Relaxed structures: amorphous SiO2/HfO2 with an oxide layer of 75% Y and 25% Ag

Each slab has the added oxide between SiO2 below and HfO2 above. Learned potentials melted, quenched and relaxed it. DFT then relaxed only its middle, for up to 12 steps.

A slab (Ag2Hf24O106Si24Y6), relaxed in r2SCAN:
162
Lattice="10.5 0 0 0 10.5 0 0 0 29" pbc="T T F"
O 9.705 2.914 5.241
O 0.666 5.363 5.159
O 2.442 7.147 5.528
O 4.953 0.424 5.599
O 10.183 0.298 5.668
O 7.594 1.298 5.679
O 0.193 8.203 5.765
O 2.316 9.972 5.766
Si 9.18 1.547 6.017
Si 10.303 4.247 5.974
O 4.221 5.457 6.007
Si 0.956 6.766 5.982
O 5.508 2.968 6.135
O 4.506 8.368 6.227
Si 0.749 9.684 6.231
Si 6.073 1.426 6.281
O 6.653 5.391 6.272
Si 3.874 9.891 6.302
O 9.153 5.271 6.433
Si 3.725 6.947 6.464
Si 5.353 4.503 6.652
O 0.578 3.699 7.296
Si 7.882 5.614 7.278
O 9.308 1.839 7.616
O 0.909 6.389 7.581
O 6.154 0.969 7.847
O 7.91 7.113 7.928
O 0.769 9.697 7.864
O 3.804 10.355 7.866
O 3.369 6.848 8.061
O 5.13 4.514 8.273
Si 10.492 2.656 8.391
O 7.689 4.542 8.499
Si 4.909 0.551 8.816
O 1.204 1.643 8.769
Si 2.011 6.292 8.767
Si 0.8 0.102 9.217
Si 6.324 4.784 9.355
O 4.395 1.932 9.509
O 2.224 4.841 9.495
Si 7.786 7.207 9.545
O 9.907 3.225 9.8
O 9.807 0.031 9.859
O 6.437 6.323 9.919
O 1.588 7.279 9.98
O 5.327 10.037 9.975
O 7.898 8.695 10.087
O 9.053 6.376 10.162
O 1.855 10.203 10.38
O 6.194 3.717 10.544
Si 4.952 2.697 10.819
Si 8.566 10.021 10.784
O 7.375 0.583 10.997
Si 2.464 4.439 11.064
Si 10.176 3.216 11.403
O 3.782 3.622 11.391
Si 5.666 10.495 11.526
O 1.233 3.579 11.623
Si 1.67 7.084 11.586
Si 9.314 6.106 11.713
O 5.422 1.639 11.925
O 2.627 5.814 11.928
Si 2.429 9.963 11.88
O 3.975 10.251 12.046
O 9.309 4.477 12.06
O 0.212 6.736 12.162
O 9.809 1.924 12.267
O 2.221 8.392 12.285
O 9.175 9.651 12.266
O 6.285 9.474 12.595
O 8.182 6.617 12.713
O 1.589 0.228 13.053
Ag 7.485 1.729 13.057
Hf 10.227 0.385 13.598
Y 7.725 8.509 13.847
Ag 4.217 9.088 14.041
Y 8.185 4.949 14.266
O 7.428 2.984 14.82
O 4.312 6.911 14.814
O 1.254 5.675 14.89
O 9.488 9.463 14.887
O 3.452 3.367 14.984
O 10.441 1.598 15.222
Hf 3.165 5.329 15.175
O 7.298 6.59 15.246
O 6.171 9.04 15.321
O 9.371 4.496 15.957
O 4.679 0.987 16.111
Y 2.249 1.94 16.149
Y 5.511 2.995 16.083
Hf 5.671 7.116 16.268
Hf 8.952 2.46 16.411
O 7.792 0.694 16.518
O 4.951 5.128 16.581
Hf 0.465 5.47 16.705
Hf 5.997 10.231 16.919
O 2.503 5.347 17.068
Y 9.469 9.521 17.073
O 0.773 3.267 17.215
O 0.186 7.465 17.323
O 4.596 8.609 17.257
O 1.278 10.446 17.331
O 7.315 3.374 17.458
O 7.445 8.577 17.49
O 3.818 2.972 17.76
O 9.329 1.811 18.372
Hf 3.862 5.042 18.553
Si 2.072 0.011 18.72
O 3.724 0.01 18.701
O 5.337 6.572 18.664
O 6.036 1.199 18.845
O 0.284 5.366 18.84
Hf 4.092 8.287 19.141
Hf 7.521 2.58 19.217
Hf 0.493 3.215 19.214
O 2.734 6.721 19.207
Hf 0.66 7.274 19.289
Y 7.382 7.504 19.292
O 1.881 1.478 19.376
Hf 4.2 1.97 19.403
O 9.441 8.474 19.564
O 1.965 9.122 19.638
O 5.564 3.675 19.751
O 2.445 3.934 19.793
O 9.132 3.772 19.903
O 5.821 8.946 19.868
O 0.513 7.775 21.439
O 4.008 7.773 21.449
O 7.507 7.775 21.442
O 0.505 2.524 21.457
O 4.008 2.522 21.452
O 7.506 2.526 21.451
O 0.513 5.049 21.641
O 4.01 5.049 21.642
O 7.511 5.053 21.64
O 0.511 10.304 21.635
O 4.012 10.3 21.648
O 7.509 10.303 21.643
Hf 2.261 3.934 21.935
Hf 5.761 3.935 21.931
Hf 9.259 3.937 21.936
Hf 2.26 9.186 21.927
Hf 5.761 9.187 21.933
Hf 9.26 9.19 21.921
Hf 0.509 1.269 23.037
Hf 4.011 1.272 23.037
Hf 7.51 1.274 23.035
Hf 0.513 6.526 23.025
Hf 4.012 6.52 23.032
Hf 7.511 6.525 23.027
O 2.26 2.566 23.411
O 5.758 2.566 23.406
O 9.254 2.57 23.413
O 2.255 7.818 23.402
O 5.764 7.815 23.405
O 9.261 7.821 23.392
O 2.256 0.123 23.456
O 5.763 0.124 23.463
O 9.262 0.126 23.453
O 2.263 5.376 23.457
O 5.761 5.374 23.456
O 9.262 5.38 23.455

A slab (Ag2Hf24O106Si24Y6), relaxed in r2SCAN:
162
Lattice="10.5 0 0 0 10.5 0 0 0 29" pbc="T T F"
O 6.724 8.22 5.043
O 9.567 7.525 5.064
O 1.742 6.793 5.52
O 4.538 7.1 5.564
Si 8.147 7.855 5.832
Si 0.199 6.823 6.042
Si 5.357 8.448 5.981
O 7.968 3.675 6.213
O 10.166 5.298 6.292
Si 3.17 6.574 6.292
O 4.016 9.436 6.323
O 6.979 1.038 6.505
O 5.403 3.307 6.492
O 3.407 5.007 6.544
O 8.493 9.266 6.614
O 7.877 6.436 6.676
Si 6.842 2.643 6.84
Si 8.683 5.002 6.898
O 6.141 8.973 7.338
Si 7.304 10.127 7.326
O 0.11 7.643 7.444
Si 4.506 4.257 7.459
O 3.148 7.397 7.697
Si 3.329 9.028 7.771
O 1.824 9.548 8.021
O 5.345 5.358 8.373
O 6.963 2.756 8.45
O 3.683 3.305 8.47
O 8.854 4.557 8.471
Si 0.592 8.653 8.608
O 7.638 0.006 8.852
O 9.391 1.949 9.098
O 4.172 9.455 9.087
O 10.077 9.801 9.091
Si 8.329 3.2 9.218
Si 9.052 0.432 9.561
Si 3.376 3.19 10.033
O 1.779 3.619 10.037
Si 5.033 5.65 9.954
O 0.787 7.769 9.975
O 4.206 7.032 10.238
O 8.694 7.35 10.233
Si 4.643 8.6 10.41
O 6.28 8.533 10.493
O 3.68 1.79 10.647
O 6.515 5.874 10.566
O 4.298 4.42 10.663
O 10.447 5.405 10.829
O 8.15 3.237 10.851
Si 10.166 6.987 10.858
Si 7.22 7.277 10.895
Ag 2.05 0.649 11.168
O 9.108 0.722 11.2
Si 0.97 4.227 11.268
Si 9.093 2.292 11.804
O 4.074 9.155 11.829
O 0.056 3.006 11.9
O 2.096 4.887 12.223
O 10.037 7.439 12.428
O 7.379 7.255 12.526
O 1.602 9.687 12.729
Si 3.137 9.375 13.182
O 8.631 2.048 13.333
O 2.927 2.721 13.397
Si 8.722 7.561 13.408
Si 2.929 4.353 13.518
Ag 5.126 6.877 13.519
O 4.439 4.77 13.915
O 3.638 0.21 14.045
O 8.611 9.053 13.989
Y 0.013 10.342 14.045
O 3.204 8.072 14.133
Si 2.916 1.585 14.556
O 1.917 4.873 14.68
O 8.756 6.559 14.669
O 1.354 1.362 14.965
Si 8.565 2.235 14.982
O 7.334 3.229 15.418
O 9.763 3.294 15.408
O 0.341 8.785 15.54
O 8.853 0.757 15.561
Y 1.873 6.982 15.602
O 3.554 2.305 15.905
Y 5.165 4.207 16.007
Hf 8.655 4.978 15.976
Y 8.86 8.786 16.217
Y 1.295 3.525 16.25
O 0.064 5.675 16.441
O 6.835 5.695 16.429
O 3.573 5.791 16.485
O 1.467 2.154 18.001
O 5.487 2.192 18.006
O 1.753 7.291 17.975
O 8.716 7.31 17.971
Y 3.528 0.916 18.067
O 8.752 4.739 18.079
O 8.752 9.978 18.123
O 1.578 10.09 18.135
O 5.432 10.072 18.109
O 8.739 2.03 18.207
O 5.231 7.305 18.201
O 1.712 4.714 18.254
O 5.212 4.754 18.258
Hf 0.042 6.106 18.47
Hf 3.517 6.111 18.468
Hf 6.884 6.154 18.468
Hf 6.995 0.943 18.564
Hf 10.454 0.888 18.578
Hf 1.774 8.791 19.625
O 3.477 2.372 19.683
Hf 5.224 3.399 19.741
Hf 8.731 3.459 19.735
Hf 5.204 8.786 19.653
Hf 1.751 3.399 19.782
O 0.002 7.678 19.796
O 3.446 7.67 19.842
Hf 8.733 8.691 19.751
O 7.01 7.688 19.874
O 6.994 2.383 20.016
O 10.478 2.372 19.999
O 3.476 4.83 20.146
O 7.033 4.883 20.091
O 10.424 4.877 20.11
O 3.5 10.118 20.053
O 7.041 10.165 20.141
O 10.434 10.145 20.152
O 1.731 1.31 21.762
O 5.243 1.312 21.76
O 8.736 1.317 21.76
O 1.739 6.56 21.755
O 5.234 6.562 21.757
O 8.735 6.565 21.754
O 5.236 4.033 21.947
O 1.737 4.031 21.951
O 8.736 4.038 21.955
O 1.734 9.283 21.952
O 5.235 9.284 21.956
O 8.735 9.288 21.951
Hf 3.486 5.149 22.238
Hf 10.487 5.149 22.238
Hf 6.985 5.151 22.237
Hf 3.485 10.397 22.243
Hf 6.985 10.403 22.244
Hf 10.485 10.403 22.244
Hf 1.735 2.564 23.345
Hf 5.237 2.565 23.342
Hf 8.735 2.565 23.346
Hf 1.734 7.81 23.341
Hf 5.234 7.812 23.343
Hf 8.734 7.815 23.339
O 3.487 1.268 23.712
O 6.989 1.27 23.72
O 10.483 1.269 23.721
O 3.486 6.516 23.713
O 6.984 6.519 23.712
O 10.487 6.519 23.709
O 3.486 3.71 23.768
O 6.983 3.713 23.766
O 10.486 3.712 23.769
O 3.482 8.959 23.771
O 6.985 8.961 23.769
O 10.483 8.96 23.768

A slab (Ag2Hf24O106Si24Y6), relaxed in r2SCAN:
162
Lattice="10.5 0 0 0 10.5 0 0 0 29" pbc="T T F"
O 8.241 4.316 5.197
O 5.349 4.508 5.33
O 0.232 5.026 5.317
O 10.277 2.437 5.719
O 2.716 5.594 5.731
O 0.695 7.567 5.787
Si 9.689 3.949 5.903
Si 6.854 4.629 6.012
O 0.072 10.287 5.965
Si 1.188 6.043 6.134
O 2.595 9.152 6.146
O 8.18 1.117 6.159
Si 3.985 4.705 6.256
O 5.634 1.477 6.379
Si 9.772 1.103 6.517
O 3.477 3.138 6.494
O 6.851 6.189 6.522
Si 0.996 9.025 6.454
O 5.046 8.304 6.958
Si 7.044 1.832 7.074
Si 4.295 1.884 7.191
O 6.988 3.467 7.163
Si 3.743 9.258 7.295
O 3.729 0.395 7.509
O 9.613 4.097 7.53
O 4.532 5.652 7.506
Si 5.669 6.847 7.461
O 0.929 5.877 7.745
O 0.747 9.041 8.064
O 9.845 1.242 8.169
O 7.288 1.22 8.57
O 4.702 2.615 8.576
Si 10.188 5.199 8.569
O 3.22 8.6 8.688
O 8.946 6.193 8.853
O 6.398 7.083 8.886
Si 1.733 9.056 9.322
Si 10.313 0.785 9.654
O 1.286 0.051 9.826
Si 7.683 6.564 9.76
O 2.428 3.238 9.934
Si 3.999 2.83 10.004
O 0.264 4.664 9.986
Si 7.422 0.613 10.095
O 8.984 0.042 10.217
O 7.245 5.112 10.332
O 1.394 7.97 10.447
O 0.005 2.142 10.481
O 6.398 10.016 10.65
Si 0.973 3.38 10.701
O 4.757 4.101 10.676
O 4.172 1.51 10.893
O 7.292 1.995 10.996
O 8.007 7.657 10.954
Si 6.013 4.88 11.329
Ag 2.942 5.602 11.347
O 5.528 6.27 11.939
Si 1.235 8.16 12.079
Y 5.644 8.551 12.169
O 1.157 3.522 12.289
Si 8.727 8.041 12.418
Si 4.281 1.121 12.459
Si 7.024 2.37 12.533
O 10.27 7.5 12.498
O 1.168 9.662 12.529
O 6.636 3.998 12.585
O 2.403 7.263 12.722
O 4.136 10.054 12.775
O 8.412 9.524 13.002
O 5.676 1.648 13.078
O 3.01 1.814 13.228
O 8.236 2.044 13.494
O 8.056 7.051 13.483
Si 2.153 3.229 13.595
O 3.108 4.493 13.603
O 5.236 7.59 14.148
Y 6.521 5.728 14.242
Y 2.148 10.327 14.298
Hf 8.729 0.47 14.582
Y 3.206 6.453 14.644
O 1.36 2.781 14.912
O 0.111 0.377 15.029
Y 9.764 6.731 15.095
Ag 6.077 9.089 15.304
O 2.503 8.436 15.375
O 4.896 5.149 15.51
O 8.231 5.279 15.478
O 1.241 5.938 15.687
O 7.366 0.089 15.959
O 8.947 2.033 16.297
O 2.442 0.404 16.407
O 9.362 8.329 16.387
O 4.254 2.702 16.492
Hf 0.623 1.805 16.579
Si 4.597 4.248 16.799
Y 8.523 4.247 17.327
Hf 2.912 8.762 17.268
O 0.16 3.668 17.355
O 4.707 9.796 17.367
O 3.347 4.935 17.613
Hf 1.194 5.369 17.599
O 4.395 7.309 17.634
Hf 3.879 1.196 17.745
O 5.994 4.213 17.697
Hf 7.936 0.934 17.762
O 9.8 6.056 17.913
O 10.091 0.413 17.994
O 2.075 2.209 18.116
O 5.966 1.428 18.225
O 7.219 7.025 18.285
O 1.956 7.245 18.33
Hf 8.978 7.93 18.256
Hf 5.871 8.459 18.484
O 7.619 9.584 18.562
O 2.44 10.018 18.818
O 7.926 2.76 18.927
Hf 5.989 3.131 19.371
Hf 3.557 6.373 19.382
Hf 0.672 10.28 19.541
O 1.823 4.88 19.646
O 4.119 2.088 19.703
O 10.108 8.607 19.874
Hf 2.104 2.951 19.952
O 4.804 4.888 20.023
O 4.693 8.121 20.013
O 0.559 1.631 20.219
O 3.313 3.248 21.663
O 8.562 3.241 21.664
O 3.311 6.743 21.663
O 8.561 6.745 21.663
O 3.31 10.241 21.662
O 8.561 10.244 21.664
O 0.592 3.242 21.859
O 5.84 3.243 21.861
O 0.59 6.739 21.86
O 5.84 6.744 21.858
O 0.588 10.241 21.86
O 5.841 10.244 21.86
Hf 4.729 1.492 22.144
Hf 9.977 1.493 22.146
Hf 4.726 4.993 22.146
Hf 9.977 4.99 22.146
Hf 4.726 8.494 22.145
Hf 9.976 8.49 22.145
Hf 2.064 3.242 23.249
Hf 7.314 3.242 23.25
Hf 2.064 6.74 23.249
Hf 7.312 6.743 23.248
Hf 2.063 10.241 23.247
Hf 7.315 10.243 23.25
O 3.361 1.494 23.615
O 8.611 1.496 23.621
O 3.36 4.995 23.622
O 8.608 4.993 23.618
O 3.361 8.492 23.62
O 8.612 8.493 23.622
O 0.919 1.492 23.672
O 6.168 1.492 23.675
O 0.917 4.99 23.676
O 6.167 4.994 23.673
O 0.92 8.491 23.67
O 6.169 8.495 23.672

A slab (Ag2Hf24O106Si24Y6), relaxed in r2SCAN:
162
Lattice="10.5 0 0 0 10.5 0 0 0 29" pbc="T T F"
O 6.974 1.133 5.234
O 4.211 0.313 5.414
O 9.504 0.503 5.424
O 8.792 3.213 5.423
O 1.548 0.157 5.458
Si 8.408 1.641 5.822
O 10.424 8.464 5.951
Si 5.689 0.572 6.084
Si 2.854 0.858 6.13
O 9.564 5.928 6.072
Si 0.152 10.073 6.117
O 3.076 2.492 6.205
Si 8.686 4.574 6.369
O 7.142 5.053 6.35
O 6.045 9.573 6.579
Si 9.586 7.378 6.849
O 8.088 7.968 6.948
O 4.683 4.481 6.967
O 5.433 1.809 7.121
Si 4.251 2.934 7.267
Si 5.97 5.375 7.414
O 8.391 1.663 7.457
O 5.741 6.997 7.493
Si 6.633 8.383 7.491
O 2.651 0.529 7.74
O 0.504 2.255 7.795
O 0.215 10.229 7.753
O 9.149 4.119 7.862
Si 9.465 2.589 8.259
Si 1.196 0.878 8.374
O 10.138 7.206 8.382
O 3.826 2.789 8.806
O 6.43 4.784 8.85
O 6.766 9.087 8.933
O 1.633 1.317 9.858
O 9.313 2.497 9.873
Si 9.628 7.089 9.912
Si 3.181 1.887 10.039
Si 7.045 5.433 10.204
O 8.651 5.788 10.168
O 8.811 8.4 10.269
Si 7.582 9.41 10.285
O 6.226 6.785 10.405
O 8.217 0.357 10.544
O 3.919 0.513 10.548
O 0.442 7.226 10.871
O 4.188 8.347 10.859
Si 9.002 1.609 11.224
O 3.173 2.968 11.249
O 6.624 4.419 11.39
Si 5.587 7.794 11.49
O 6.57 9.102 11.497
Si 3.608 9.712 11.517
O 1.998 9.41 11.722
Si 0.83 8.301 12.036
O 10.295 1.458 12.171
O 7.874 2.315 12.213
O 10.136 9.372 12.429
Si 6.663 3.306 12.529
O 5.317 2.32 12.655
Si 3.678 2.811 12.777
O 5.484 7.114 12.91
Ag 0.126 3.353 13.009
O 4.264 9.927 12.963
O 1.183 7.464 13.37
Si 8.95 9.097 13.545
O 2.902 1.668 13.56
O 3.625 4.201 13.584
O 8.825 7.49 13.558
O 7.699 10.05 13.668
Y 5.776 0.376 14.031
O 6.659 3.995 13.996
Y 1.315 0.311 14.119
Y 4.848 5.784 14.362
O 10.424 4.803 14.501
Hf 10.348 6.713 14.665
O 9.926 9.489 14.895
O 2.298 9.459 15.596
Ag 2.909 3.217 15.656
O 3.957 7.261 15.726
O 0.961 1.674 15.772
O 5.343 1.62 15.936
Hf 6.676 3.409 15.98
O 8.198 2.058 16.07
Y 9.981 3.293 16.097
O 1.31 6.942 16.125
O 9.079 7.532 16.22
Si 2.579 8.001 16.169
O 5.378 4.907 16.347
Si 9.328 9.158 16.407
O 8.114 4.768 16.47
O 7.988 9.954 16.752
O 10.423 9.635 17.513
O 10.424 4.733 17.78
Hf 8.457 6.199 17.841
Y 4.727 6.406 17.836
Y 1.406 0.94 17.935
O 3.11 2.522 17.867
O 2.782 7.861 17.856
Hf 8.083 1.067 18.03
Hf 4.805 1.369 17.978
O 6.584 2.649 17.988
O 2.95 5.127 17.972
O 6.783 7.33 18.026
O 9.93 2.086 18.101
O 3.485 10.425 18.317
Hf 1.31 6.182 18.383
O 10.071 7.213 18.45
O 6.22 0.072 18.636
O 8.252 4.848 19.365
O 8.53 10.083 19.438
Hf 10.134 3.545 19.545
Hf 3.078 3.756 19.509
O 4.998 4.893 19.505
Hf 6.782 8.785 19.509
Hf 10.118 8.88 19.566
Hf 2.96 8.974 19.599
Hf 6.604 3.737 19.697
O 1.262 10.065 19.712
O 4.81 2.317 19.944
O 1.372 2.358 19.928
O 1.299 4.85 19.911
O 4.842 7.991 19.864
O 8.29 2.34 20.038
O 1.498 7.525 20.036
O 8.336 7.633 20.113
O 3.102 3.511 21.68
O 6.613 3.509 21.683
O 10.109 3.511 21.683
O 3.105 8.759 21.675
O 6.613 8.759 21.677
O 10.108 8.76 21.676
O 3.104 0.982 21.875
O 6.61 0.981 21.872
O 10.106 0.983 21.877
O 3.108 6.231 21.875
O 6.606 6.229 21.871
O 10.105 6.23 21.875
Hf 1.355 2.098 22.166
Hf 4.856 2.096 22.159
Hf 8.358 2.1 22.164
Hf 1.355 7.345 22.157
Hf 4.857 7.346 22.16
Hf 8.357 7.347 22.158
Hf 3.105 4.759 23.267
Hf 6.606 4.762 23.266
Hf 10.105 4.76 23.268
Hf 3.105 10.007 23.262
Hf 6.608 10.01 23.262
Hf 10.106 10.007 23.263
O 1.358 3.464 23.642
O 4.853 3.464 23.63
O 8.361 3.465 23.641
O 1.359 8.71 23.632
O 4.857 8.714 23.63
O 8.359 8.714 23.633
O 1.355 0.653 23.692
O 4.857 0.655 23.684
O 8.356 0.657 23.691
O 1.355 5.907 23.689
O 4.858 5.907 23.692
O 8.352 5.908 23.689

A slab (Ag2Hf24O106Si24Y6), relaxed in r2SCAN:
162
Lattice="10.5 0 0 0 10.5 0 0 0 29" pbc="T T F"
O 3.003 5.303 5.237
O 2.218 7.992 5.27
O 0.328 6.162 5.47
O 0.389 10.054 5.507
O 3.007 0.001 5.8
O 3.948 2.685 5.791
Si 1.937 6.441 5.775
O 8.006 0.011 5.928
O 5.602 4.932 6.017
O 9.13 8.247 5.996
Si 1.809 9.397 6.032
Si 4.059 4.326 6.083
O 8.254 5.712 6.235
Si 9.542 6.713 6.348
Si 9.46 9.825 6.291
Si 3.913 1.186 6.509
O 5.473 0.71 6.665
Si 6.841 5.403 7.014
Si 6.946 0.243 7.171
O 2.064 6.485 7.4
O 3.537 4.511 7.563
O 1.465 8.93 7.595
O 6.519 6.773 7.838
O 9.767 10.467 7.781
O 10.076 6.903 7.875
O 3.166 1.264 7.955
O 6.835 9.361 8.041
O 7.665 1.368 8.123
O 7.048 4.171 8.07
Si 1.074 7.456 8.235
Si 9.141 1.09 8.797
Si 6.793 7.977 8.896
O 10.055 2.446 9.033
O 1.404 4.479 8.968
Si 3.034 4.533 9.065
Si 3.505 1.637 9.529
O 9.268 4.683 9.471
Si 7.694 4.179 9.59
Si 0.105 3.821 9.664
O 3.685 3.254 9.773
O 3.598 5.794 9.94
O 1.187 7.529 9.857
O 5.532 7.654 9.903
O 8.078 7.911 9.866
O 4.81 0.941 10.084
O 8.721 0.385 10.189
O 2.112 1.389 10.343
O 7.369 2.903 10.451
O 7.22 5.512 10.457
Si 4.58 6.728 10.797
Si 8.165 6.728 10.972
O 0.654 3.568 11.176
O 9.715 6.54 11.324
Si 0.391 7.677 11.277
Y 6.449 1.18 11.424
O 10.191 9.117 11.427
Si 9.495 0.051 11.591
Si 1.341 2.111 11.57
O 3.702 7.836 11.62
O 0.04 1.213 11.808
O 5.871 9.533 11.838
O 5.116 5.839 12.161
O 7.399 7.057 12.411
Si 4.399 9.181 12.355
O 3.257 10.252 12.501
O 8.276 0.086 12.621
O 1.179 7.486 12.658
O 2.149 2.384 12.927
Si 6.521 5.809 13.053
O 7.37 4.413 13.168
O 5.735 1.014 13.704
Y 2.942 6.87 13.712
Ag 0.81 4.101 13.839
O 4.778 8.457 13.823
Y 7.039 9.249 13.812
O 0.307 0.089 14.096
Y 2.521 0.628 14.253
O 9.064 2.783 14.452
Si 7.95 3.909 14.65
O 6.28 6.105 14.627
O 8.7 8.006 14.716
Y 0.313 8.554 14.706
O 1.011 6.129 14.993
O 2.498 8.704 14.954
O 7.78 0.436 15.492
Hf 9.737 1.114 15.453
O 1.092 2.196 15.531
O 6.608 3.298 15.47
Hf 6.04 1.308 15.577
O 8.589 5.1 15.557
O 3.875 6.463 15.677
O 6.355 8.491 15.938
O 4.199 0.124 16.002
O 3.511 3.164 16.02
Hf 7.716 6.922 16.032
Hf 4.342 8.422 15.966
Y 5 4.753 16.273
O 0.099 10.008 16.525
Si 2.079 2.783 16.654
Hf 0.613 5.831 16.833
O 6.315 6.15 17.439
O 9.408 6.864 17.431
O 1.377 4.054 17.455
O 9.592 1.815 17.578
O 1.893 7.051 17.568
O 5.641 1.383 17.687
O 2.254 1.52 17.702
O 4.148 8.767 18
Hf 3.844 0.295 18.115
Hf 0.427 0.225 18.347
O 4.923 4.077 18.605
O 2.108 9.753 18.997
O 9.601 9.474 19.068
Hf 2.621 7.801 19.244
Hf 5.908 2.446 19.345
O 7.471 3.957 19.271
Hf 6.04 5.671 19.29
Hf 9.101 2.614 19.361
Hf 9.428 7.623 19.393
Ag 2.5 3.753 19.547
O 7.662 1.41 19.844
O 4.193 6.568 19.806
O 0.714 6.848 19.845
O 4.28 1.294 19.852
O 0.337 1.616 19.869
O 7.685 6.714 19.87
O 2.396 2.724 21.529
O 5.893 2.724 21.526
O 9.394 2.726 21.526
O 2.397 7.971 21.513
O 5.9 7.975 21.512
O 9.403 7.972 21.51
O 2.398 0.196 21.717
O 5.897 0.198 21.721
O 9.4 0.198 21.714
O 2.4 5.442 21.712
O 5.898 5.445 21.705
O 9.399 5.444 21.71
Hf 0.648 1.313 22.008
Hf 4.147 1.313 22.013
Hf 7.649 1.313 22.01
Hf 0.65 6.559 21.993
Hf 4.149 6.561 21.991
Hf 7.649 6.562 21.991
Hf 2.399 3.977 23.111
Hf 5.898 3.98 23.106
Hf 9.396 3.978 23.108
Hf 2.398 9.22 23.101
Hf 5.899 9.222 23.102
Hf 9.4 9.221 23.098
O 0.644 2.679 23.483
O 4.149 2.682 23.486
O 7.646 2.684 23.482
O 0.648 5.122 23.526
O 4.15 5.126 23.527
O 7.645 5.128 23.525
O 0.648 7.923 23.469
O 4.152 7.928 23.464
O 7.651 7.929 23.464
O 0.648 10.365 23.53
O 4.145 10.369 23.535
O 7.651 10.37 23.531

A slab (Ag2Hf24O106Si24Y6), relaxed in r2SCAN:
162
Lattice="10.5 0 0 0 10.5 0 0 0 29" pbc="T T F"
O 7.656 1.917 5.436
O 2.867 2.865 5.401
O 5.545 3.432 5.367
O 0.218 3.483 5.362
O 0.972 0.906 5.499
O 0.403 8.743 5.556
O 8.999 10.304 5.555
O 10.279 6.094 5.673
O 8.203 4.44 5.772
Si 1.363 2.436 5.889
Si 7.058 3.302 5.984
Si 9.795 4.607 6.123
O 2.228 7.192 6.085
Si 0.024 10.211 6.077
Si 4.264 2.882 6.247
Si 7.805 0.562 6.301
Si 0.621 7.326 6.296
O 6.435 10.212 6.296
O 4.045 9.175 6.546
O 4.459 1.349 6.775
Si 3.308 7.849 7.094
Si 5.028 10.358 7.079
O 4.31 6.599 7.384
O 1.403 2.57 7.511
O 4.238 3.925 7.504
O 6.815 3.069 7.555
O 10.083 4.404 7.734
O 0.079 10.281 7.714
O 8.265 0.832 7.846
O 2.075 5.135 7.916
O 0.199 7.421 7.88
Si 3.682 5.298 8.138
Si 1.043 3.939 8.31
O 2.537 8.238 8.483
O 5.268 10.115 8.658
Si 9.358 0.05 8.767
Si 6.494 2.776 9.076
Si 1.156 7.654 9.196
O 5.126 2.067 9.427
O 2.768 0.942 9.471
O 4.259 5.418 9.63
Si 4.385 0.629 9.749
O 10.338 1.073 9.664
O 1.223 3.281 9.808
O 8.716 9.497 9.795
O 7.793 2.178 9.858
Si 1.338 1.61 10.046
O 6.556 4.147 10.126
O 1.113 6.347 10.121
O 0.634 8.822 10.236
Si 5.364 5.249 10.788
Si 9.711 9.008 11.027
Si 7.767 3.204 11.109
O 4.672 0.219 11.272
O 6.161 6.469 11.379
O 8.972 4.104 11.539
O 1.454 1.32 11.639
O 9.134 7.667 11.715
Y 10.393 5.794 11.819
O 4.629 4.339 11.886
O 9.888 10.164 12.15
O 7.067 2.51 12.357
Ag 3.247 9.465 12.606
Si 0.54 0.637 12.8
Y 5.775 0.734 13.192
Y 7.251 7.18 13.163
Si 4.811 4.402 13.499
O 6.149 9.085 13.529
O 10.297 1.877 13.566
O 1.16 6.217 13.552
O 9.007 5.696 13.669
O 1.485 10.316 13.815
O 6.264 5.033 13.879
O 4.555 2.878 13.987
Y 7.998 3.682 14.072
O 3.698 5.415 14.063
Si 2.469 6.319 14.542
O 4.296 0.182 14.818
O 2.992 7.83 14.824
O 6.953 1.889 14.943
Si 0.051 2.069 15.216
Hf 10.161 5.895 15.301
O 9.96 7.825 15.324
O 1.662 2.499 15.375
O 9.811 3.532 15.372
Hf 3.696 1.955 15.629
O 7.289 7.788 15.582
Y 5.233 8.772 15.628
O 9.944 0.623 15.709
O 1.733 5.547 15.812
Y 1.916 9.659 15.938
Hf 8.937 9.303 16.235
O 8.383 5.32 16.274
Si 6.845 1.414 16.492
O 7.072 10.297 16.457
O 3.694 3.531 16.957
O 2.806 0.946 17.116
O 5.328 1.643 17.065
Hf 1.726 3.87 17.197
O 5.385 6.533 17.298
Hf 7.35 6.666 17.348
O 3.611 8.915 17.264
O 0.198 9.26 17.288
O 7.821 2.285 17.428
O 0.107 2.542 17.516
O 0.051 5.232 17.656
Hf 8.825 3.913 17.918
O 8.335 8.412 18.008
O 7.383 5.118 18.63
O 2.578 5.334 18.552
Hf 3.994 1.977 18.679
Hf 4.556 5.542 18.866
O 2.153 2.764 19.009
Hf 3.178 9.046 19.143
O 1.589 7.721 19.207
Hf 10.39 8.989 19.226
Hf 0.471 1.702 19.317
O 1.543 10.367 19.326
Hf 0.794 5.911 19.421
Ag 6.828 9.062 19.51
O 4.587 3.671 19.64
O 4.268 0.218 19.682
O 9.516 0.254 19.737
O 9.81 3.621 19.718
O 9.712 7.119 19.794
O 4.258 7.311 19.757
O 0.43 1.966 21.407
O 5.679 1.965 21.405
O 0.432 5.467 21.408
O 5.682 5.467 21.407
O 0.431 8.965 21.406
O 5.681 8.965 21.407
O 3.152 1.964 21.601
O 8.403 1.963 21.601
O 3.152 5.462 21.602
O 8.403 5.463 21.602
O 3.153 8.961 21.602
O 8.403 8.963 21.602
Hf 4.266 0.213 21.89
Hf 9.517 0.213 21.889
Hf 4.266 3.712 21.89
Hf 9.518 3.712 21.89
Hf 4.268 7.212 21.892
Hf 9.517 7.214 21.891
Hf 1.681 1.961 22.99
Hf 6.93 1.961 22.991
Hf 1.681 5.461 22.993
Hf 6.931 5.461 22.992
Hf 1.681 8.96 22.992
Hf 6.931 8.961 22.991
O 0.385 0.215 23.364
O 2.826 0.211 23.413
O 5.634 0.216 23.363
O 8.076 0.211 23.413
O 0.385 3.715 23.364
O 2.827 3.711 23.416
O 5.635 3.715 23.362
O 8.077 3.711 23.415
O 0.384 7.217 23.366
O 2.826 7.209 23.415
O 5.634 7.215 23.366
O 8.075 7.211 23.414
